Relaxed structures from a DFT study of the gas-phase protolysis IrH(CO)4 + HCOOH → Ir(HCOO)(CO)4 + H2

They can include metastable forms and fragments. Learned potentials proposed many of the starting structures.

A free molecule (5 C, 1 H, 1 Ir and 6 O atoms, singlet), relaxed in ωB97X-D3(BJ):
13
pbc="F F F"
Ir 0.347 0.209 0.436
C 1.087 -1.474 1.145
O 1.514 -2.456 1.524
C 1.438 1.511 -0.562
O 2.067 2.243 -1.162
C -1.642 0.478 0.498
O -2.708 0.759 0.77
C 0.546 1.122 2.074
O 0.665 1.673 3.063
O 0.27 -0.81 -1.362
C -0.87 -1.015 -1.953
H -0.743 -1.574 -2.904
O -1.971 -0.667 -1.567
